Relaxed structures: Cs2ZnS2

One point defect at a time was put into Cs2ZnS2: Cs vacancy; O interstitial; He interstitial. The perfect cell has 30 atoms. Its lattice was held, and the atoms relaxed.

Cs2ZnS2 (Ibam), relaxed in r2SCAN+D3(BJ)-ATM:
{"group": "Ibam", "cell": {"a": 7.209, "b": 13.834, "c": 6.359}, "sites": [["Cs", "8j", 0.1668, 0.351, 0.5], ["S", "8j", 0.171, 0.0926, 0.5], ["Zn", "4a", 0, 0, 0.25]]}

A neutral Cs vacancy in Cs2ZnS2 (Ibam), 30-atom cell, spin-polarized, relaxed in r2SCAN:
29
Lattice="-3.6367 6.9621 -3.1944 -3.6367 -6.9621 -3.1944 -7.2734 0 12.7775" pbc="T T T"
Zn -7.388 -0.199 -4.961
S -6.199 1.076 -3.215
Cs -4.654 -2.064 -2.951
Zn -7.328 -0.015 -1.466
Cs -4.843 2.029 -0.064
Cs -5.995 -4.863 -0.031
S -1.269 1.221 -0.027
S -8.543 1.333 0.025
S -4.765 5.68 0.044
S -6.154 -1.298 0.065
Zn -7.318 0.043 1.643
Cs -4.681 -1.97 3.027
Cs -8.492 -4.833 3.2
S -8.541 -1.227 3.219
S -6.021 1.324 3.169
Cs -9.73 2.123 3.236
Cs -6.093 4.888 3.249
Zn -7.244 0.029 4.778
S -5.98 -1.23 6.34
S -9.703 -5.667 6.412
Cs -9.687 -2.036 6.38
S -13.255 -1.316 6.357
S -8.477 1.32 6.376
Cs -8.507 4.92 6.373
Cs -12.241 2.089 6.457
Zn -7.24 0.024 7.958
S -8.456 -1.307 9.497
Cs -9.661 2.078 9.566
Zn -7.343 -0.101 11.175

A neutral Cs vacancy in Cs2ZnS2 (Ibam), 30-atom cell, spin-polarized, relaxed in PBEsol:
29
Lattice="-3.5734 6.863 -3.1602 -3.5734 -6.863 -3.1602 -7.1469 0 12.6409" pbc="T T T"
Zn -7.216 -0.184 -4.798
S -6.002 1.147 -3.173
Cs -4.604 -1.992 -2.92
Zn -7.204 -0.027 -1.552
Cs -4.799 1.993 -0.083
Cs -5.854 -4.82 -0.048
S -6.075 -1.304 0.041
S -1.212 1.231 0.007
S -8.406 1.31 0.002
S -4.767 5.521 0.04
Zn -7.208 0.031 1.599
Cs -4.609 -1.952 2.95
Cs -8.349 -4.788 3.138
S -5.933 1.303 3.129
S -8.417 -1.236 3.182
Cs -9.544 2.073 3.191
Cs -5.977 4.828 3.167
Zn -7.125 0.013 4.717
Cs -9.503 -1.992 6.331
S -12.983 -1.287 6.313
S -5.885 -1.235 6.281
S -8.337 1.315 6.307
Cs -8.363 4.862 6.31
S -9.525 -5.578 6.352
Cs -12.042 2.067 6.427
Zn -7.113 0.038 7.875
S -8.296 -1.276 9.418
Cs -9.5 2.058 9.501
Zn -7.201 -0.095 11.107

A neutral Cs vacancy in Cs2ZnS2 (Ibam), 30-atom cell, spin-polarized, relaxed in r2SCAN+D3(BJ)-ATM:
29
Lattice="-3.6044 6.9171 -3.1793 -3.6044 -6.9171 -3.1793 -7.2089 0 12.7173" pbc="T T T"
Zn -7.298 -0.183 -4.876
S -6.096 1.139 -3.196
Cs -4.608 -2.042 -2.931
Zn -7.259 -0.007 -1.514
Cs -4.801 2.036 -0.069
Cs -5.952 -4.829 -0.04
S -6.104 -1.29 0.049
S -1.249 1.22 -0.011
S -8.479 1.325 0.014
S -4.761 5.605 0.043
Zn -7.262 0.039 1.62
Cs -4.613 -1.978 2.976
Cs -8.4 -4.799 3.17
S -8.482 -1.232 3.199
S -5.976 1.313 3.155
Cs -9.658 2.112 3.215
Cs -6.052 4.852 3.201
Zn -7.186 0.017 4.749
S -13.116 -1.306 6.348
S -5.93 -1.235 6.311
S -8.418 1.308 6.348
Cs -8.413 4.872 6.347
S -9.612 -5.636 6.385
Cs -9.613 -2.044 6.361
Cs -12.113 2.087 6.443
Zn -7.177 0.027 7.919
S -8.368 -1.299 9.467
Cs -9.62 2.073 9.541
Zn -7.273 -0.105 11.157

A neutral O interstitial in Cs2ZnS2 (Ibam), 30-atom cell, relaxed in r2SCAN:
31
Lattice="-3.6367 6.9621 -3.1944 -3.6367 -6.9621 -3.1944 -7.2734 0 12.7775" pbc="T T T"
Zn -7.397 0.137 -4.627
Cs -4.827 -1.998 -3.295
S -6.049 1.349 -3.144
Zn -7.276 0.059 -1.527
Cs -2.536 -2.036 -0.001
S -6.013 -1.212 0.028
S -1.28 1.275 0.039
Cs -4.847 2.157 0.015
Cs -6.097 -4.782 0.095
S -8.473 1.365 0.073
S -4.948 5.775 0.106
Zn -7.217 0.068 1.645
Cs -4.826 -2.006 3.248
S -8.419 -1.223 3.245
S -5.978 1.353 3.24
Cs -8.456 -4.849 3.276
Cs -9.588 2.129 3.277
Cs -6.036 4.966 3.302
Zn -7.188 0.056 4.844
Cs -9.371 -2.216 6.425
S -5.925 -1.22 6.443
S -8.408 1.328 6.445
S -9.614 -5.706 6.464
O -12.101 -1.748 6.453
Cs -12.014 1.762 6.462
Cs -8.425 4.942 6.593
Zn -7.216 0.002 8.029
S -8.511 -1.265 9.589
Cs -9.547 2.268 9.58
S -10.036 5.663 9.662
Zn -7.368 0.084 11.134

A neutral O interstitial in Cs2ZnS2 (Ibam), 30-atom cell, relaxed in PBEsol:
31
Lattice="-3.5734 6.863 -3.1602 -3.5734 -6.863 -3.1602 -7.1469 0 12.6409" pbc="T T T"
Zn -7.263 0.138 -4.57
Cs -4.754 -1.958 -3.259
S -5.922 1.349 -3.104
Zn -7.145 0.059 -1.51
Cs -2.482 -1.991 0.003
S -5.891 -1.208 0.031
S -1.265 1.268 0.039
Cs -4.774 2.116 0.022
Cs -5.979 -4.724 0.103
S -8.339 1.361 0.072
S -4.874 5.677 0.11
Zn -7.091 0.069 1.628
Cs -8.324 -4.789 3.238
Cs -4.755 -1.966 3.216
S -8.288 -1.218 3.209
S -5.861 1.351 3.207
Cs -9.408 2.086 3.242
Cs -5.916 4.909 3.267
Zn -7.065 0.056 4.793
S -9.426 -5.61 6.386
Cs -9.186 -2.181 6.351
O -11.876 -1.779 6.384
S -5.804 -1.213 6.371
S -8.286 1.32 6.376
Cs -11.837 1.762 6.389
Cs -8.291 4.879 6.519
Zn -7.092 0.002 7.942
S -8.378 -1.265 9.483
Cs -9.382 2.223 9.472
S -9.863 5.575 9.558
Zn -7.238 0.087 11.007

A neutral O interstitial in Cs2ZnS2 (Ibam), 30-atom cell, relaxed in r2SCAN+D3(BJ)-ATM:
31
Lattice="-3.6044 6.9171 -3.1793 -3.6044 -6.9171 -3.1793 -7.2089 0 12.7173" pbc="T T T"
Zn -7.329 0.141 -4.605
Cs -4.774 -1.996 -3.278
S -5.978 1.348 -3.129
Zn -7.21 0.064 -1.521
Cs -2.524 -2.028 0.004
S -5.95 -1.204 0.027
S -1.278 1.279 0.037
Cs -4.793 2.16 0.017
Cs -6.051 -4.737 0.093
S -8.409 1.367 0.072
S -4.915 5.739 0.107
Zn -7.154 0.073 1.636
Cs -4.774 -2.001 3.231
S -8.354 -1.22 3.227
S -5.917 1.354 3.225
Cs -8.369 -4.809 3.261
Cs -9.52 2.121 3.264
Cs -5.99 4.925 3.285
Zn -7.125 0.056 4.821
S -9.517 -5.673 6.433
Cs -9.28 -2.219 6.391
O -11.986 -1.747 6.423
S -5.859 -1.218 6.41
S -8.346 1.32 6.417
Cs -11.908 1.783 6.429
Cs -8.334 4.896 6.562
Zn -7.151 -0.004 7.992
S -8.442 -1.276 9.545
Cs -9.488 2.244 9.535
S -9.951 5.619 9.62
Zn -7.304 0.08 11.082

A neutral He interstitial in Cs2ZnS2 (Ibam), 30-atom cell, relaxed in r2SCAN:
{"group": "C2", "cell": {"a": 9.681, "b": 13.924, "c": 14.703, "beta": 101.64}, "sites": [["Cs", "4c", 0.0286, 0.9354, 0.1391], ["Cs", "4c", 0.0317, 0.7339, 0.6429], ["Cs", "4c", 0.1367, 0.4354, 0.194], ["Cs", "4c", 0.138, 0.2312, 0.6939], ["Cs", "4c", 0.1958, 0.2321, 0.9726], ["Cs", "4c", 0.2002, 0.432, 0.474], ["He", "2b", 0, 0.583, 0.5], ["S", "4c", 0.029, 0.6756, 0.1396], ["S", "4c", 0.0301, 0.9915, 0.6399], ["S", "4c", 0.1366, 0.1757, 0.1932], ["S", "4c", 0.1389, 0.4902, 0.6951], ["S", "4c", 0.1955, 0.1757, 0.4726], ["S", "4c", 0.1969, 0.4915, 0.9741], ["Zn", "2a", 0, 0.5835, 0], ["Zn", "2b", 0, 0.0839, 0.5], ["Zn", "4c", 0.1668, 0.0833, 0.3331], ["Zn", "4c", 0.1677, 0.583, 0.8341]]}

A neutral He interstitial in Cs2ZnS2 (Ibam), 30-atom cell, relaxed in PBEsol:
{"group": "C2", "cell": {"a": 9.541, "b": 13.726, "c": 14.521, "beta": 102.01}, "sites": [["Cs", "4c", 0.0299, 0.9361, 0.1398], ["Cs", "4c", 0.0329, 0.7332, 0.6437], ["Cs", "4c", 0.1355, 0.4362, 0.1934], ["Cs", "4c", 0.1367, 0.2304, 0.6933], ["Cs", "4c", 0.1971, 0.2313, 0.9733], ["Cs", "4c", 0.2017, 0.4327, 0.4746], ["He", "2b", 0, 0.5831, 0.5], ["S", "4c", 0.0305, 0.6765, 0.1404], ["S", "4c", 0.0314, 0.9905, 0.6406], ["S", "4c", 0.1352, 0.1767, 0.1925], ["S", "4c", 0.1374, 0.4891, 0.6944], ["S", "4c", 0.1968, 0.1769, 0.4733], ["S", "4c", 0.1984, 0.4905, 0.9748], ["Zn", "2a", 0, 0.5834, 0], ["Zn", "2b", 0, 0.084, 0.5], ["Zn", "4c", 0.167, 0.0833, 0.3332], ["Zn", "4c", 0.1676, 0.583, 0.8341]]}

A neutral He interstitial in Cs2ZnS2 (Ibam), 30-atom cell, relaxed in r2SCAN+D3(BJ)-ATM:
{"group": "C2", "cell": {"a": 9.613, "b": 13.834, "c": 14.618, "beta": 101.87}, "sites": [["Cs", "4c", 0.0275, 0.9347, 0.1386], ["Cs", "4c", 0.03, 0.7346, 0.6421], ["Cs", "4c", 0.1382, 0.4347, 0.1946], ["Cs", "4c", 0.1391, 0.2318, 0.6946], ["Cs", "4c", 0.1945, 0.2327, 0.9721], ["Cs", "4c", 0.1987, 0.4314, 0.4731], ["He", "2b", 0, 0.5831, 0.5], ["S", "4c", 0.0301, 0.676, 0.1401], ["S", "4c", 0.0309, 0.9911, 0.6404], ["S", "4c", 0.1359, 0.1761, 0.1928], ["S", "4c", 0.1376, 0.4897, 0.6945], ["S", "4c", 0.1965, 0.1762, 0.4732], ["S", "4c", 0.1978, 0.491, 0.9745], ["Zn", "2a", 0, 0.5835, 0], ["Zn", "2b", 0, 0.0839, 0.5], ["Zn", "4c", 0.1671, 0.0833, 0.3333], ["Zn", "4c", 0.1675, 0.5831, 0.834]]}
